Relaxed structures: P63/mmc Zn(0001) on R-3m KSmS2(10-14)

12 cells of Zn(0001) on 2 of KSmS2(10-14), with [1-210] along [1-210]; the film is strained by +4.4% and −4.4% in the plane and +0.0% along its normal. The learned potential PET-MAD placed the film on the substrate, for up to three pairs of terminations. DFT then relaxed up to 6 Å on each side of the interface, with the rest of the substrate held and the rest of the film rigid, and the same atoms of each slab alone.

The interface (K14S28Sm14Zn60), relaxed in r2SCAN+rVV10:
116
Lattice="8.2287 0 0 0 8.6984 0 0 0 43.2" pbc="T T F"
S 2.059 8.332 6.528
S 6.173 8.332 6.528
K 0.004 5.795 6.551
K 4.119 5.795 6.551
Sm 0 1.358 6.9
Sm 4.115 1.358 6.9
S 2.057 3.274 6.875
S 6.171 3.274 6.875
S -0.001 1.486 9.532
S 4.114 1.486 9.532
Sm 2.057 3.388 9.616
Sm 6.171 3.388 9.616
K 2.057 7.685 9.605
K 6.171 7.685 9.605
S 4.113 5.24 9.796
S 8.227 5.24 9.796
S 2.057 3.343 12.379
S 6.171 3.343 12.379
K 0 0.914 12.544
K 4.114 0.914 12.544
Sm 0 5.263 12.544
Sm 4.114 5.263 12.544
S 2.057 7.184 12.71
S 6.171 7.184 12.71
S 0 5.289 15.364
S 4.114 5.289 15.364
K 2.057 2.86 15.529
K 6.171 2.86 15.529
Sm 2.057 7.209 15.529
Sm 6.171 7.209 15.529
S 0 0.431 15.695
S 4.114 0.431 15.695
S 2.057 7.235 18.348
S 6.171 7.235 18.348
Sm 0 0.457 18.514
Sm 4.114 0.457 18.514
K 0 4.806 18.514
K 4.114 4.806 18.514
S 2.057 2.377 18.68
S 6.171 2.377 18.68
S 4.111 0.444 21.316
S 8.226 0.444 21.294
K 2.06 6.693 21.421
K 6.163 6.692 21.417
Sm 2.056 2.363 21.491
Sm 6.166 2.363 21.489
S 4.11 4.257 21.745
S 8.225 4.261 21.65
S 2.023 2.342 24.299
S 6.189 2.341 24.297
K 8.221 8.602 24.319
Sm 8.221 4.307 24.449
S 2.026 6.192 24.429
S 6.184 6.192 24.42
K 4.106 8.616 24.452
Sm 4.106 4.294 24.578
Zn 1.391 2.09 26.809
Zn 6.782 2.09 26.796
Zn 1.407 6.388 26.784
Zn 6.769 6.386 26.776
Zn 4.087 2.053 27.474
Zn 4.088 6.415 27.502
Zn 2.651 8.588 27.544
Zn 5.524 8.587 27.546
Zn 8.2 8.585 27.526
Zn 2.685 4.232 27.599
Zn 5.489 4.23 27.6
Zn 8.201 4.265 27.57
Zn 1.322 0.502 29.801
Zn 4.085 0.492 29.806
Zn 6.848 0.502 29.801
Zn 8.199 2.644 29.754
Zn 2.676 2.654 29.769
Zn 5.494 2.654 29.772
Zn 1.326 4.852 29.801
Zn 4.085 4.852 29.84
Zn 6.844 4.852 29.799
Zn 2.663 7.012 29.75
Zn 5.506 7.013 29.756
Zn 8.199 7 29.756
Zn 1.344 1.987 32.115
Zn 4.087 1.987 32.115
Zn 6.83 1.987 32.115
Zn 2.715 4.162 32.115
Zn 5.458 4.162 32.115
Zn 8.201 4.162 32.115
Zn 1.344 6.336 32.115
Zn 4.087 6.336 32.115
Zn 6.83 6.336 32.115
Zn 2.715 8.511 32.115
Zn 5.458 8.511 32.115
Zn 8.201 8.511 32.115
Zn 1.337 0.505 34.404
Zn 4.08 0.505 34.404
Zn 6.823 0.505 34.404
Zn 2.709 2.679 34.404
Zn 5.452 2.679 34.404
Zn 8.194 2.679 34.404
Zn 1.337 4.854 34.404
Zn 4.08 4.854 34.404
Zn 6.823 4.854 34.404
Zn 2.709 7.029 34.404
Zn 5.452 7.029 34.404
Zn 8.194 7.029 34.404
Zn 1.326 2.004 36.783
Zn 4.069 2.004 36.783
Zn 6.812 2.004 36.783
Zn 2.698 4.178 36.783
Zn 5.441 4.178 36.783
Zn 8.183 4.178 36.783
Zn 1.326 6.353 36.783
Zn 4.069 6.353 36.783
Zn 6.812 6.353 36.783
Zn 2.698 8.527 36.783
Zn 5.441 8.527 36.783
Zn 8.183 8.527 36.783

The strained slab of P63/mmc Zn(0001) alone (Zn60), relaxed in r2SCAN+rVV10:
60
Lattice="8.2287 0 0 0 8.6984 0 0 0 22.4" pbc="T T F"
Zn 1.334 1.991 6.52
Zn 4.076 1.991 6.522
Zn 6.819 1.991 6.523
Zn 2.705 4.165 6.524
Zn 5.447 4.166 6.524
Zn 8.191 4.165 6.523
Zn 1.333 6.34 6.524
Zn 4.076 6.34 6.522
Zn 6.819 6.34 6.523
Zn 2.705 8.515 6.523
Zn 5.448 8.514 6.523
Zn 8.19 8.515 6.524
Zn 1.336 0.488 8.888
Zn 4.079 0.488 8.889
Zn 6.822 0.487 8.889
Zn 2.707 2.662 8.891
Zn 5.451 2.662 8.89
Zn 8.194 2.662 8.891
Zn 1.336 4.837 8.888
Zn 4.079 4.837 8.89
Zn 6.822 4.836 8.889
Zn 2.708 7.011 8.891
Zn 5.451 7.011 8.889
Zn 8.193 7.011 8.891
Zn 1.34 1.97 11.204
Zn 4.083 1.97 11.204
Zn 6.826 1.97 11.204
Zn 2.712 4.145 11.204
Zn 5.455 4.145 11.204
Zn 8.198 4.145 11.204
Zn 1.34 6.319 11.204
Zn 4.083 6.319 11.204
Zn 6.826 6.319 11.204
Zn 2.712 8.494 11.204
Zn 5.455 8.494 11.204
Zn 8.198 8.494 11.204
Zn 1.334 0.488 13.493
Zn 4.077 0.488 13.493
Zn 6.82 0.488 13.493
Zn 2.705 2.663 13.493
Zn 5.448 2.663 13.493
Zn 8.191 2.663 13.493
Zn 1.334 4.837 13.493
Zn 4.077 4.837 13.493
Zn 6.82 4.837 13.493
Zn 2.705 7.012 13.493
Zn 5.448 7.012 13.493
Zn 8.191 7.012 13.493
Zn 1.323 1.987 15.872
Zn 4.066 1.987 15.872
Zn 6.809 1.987 15.872
Zn 2.694 4.161 15.872
Zn 5.437 4.161 15.872
Zn 8.18 4.161 15.872
Zn 1.323 6.336 15.872
Zn 4.066 6.336 15.872
Zn 6.809 6.336 15.872
Zn 2.694 8.51 15.872
Zn 5.437 8.51 15.872
Zn 8.18 8.51 15.872
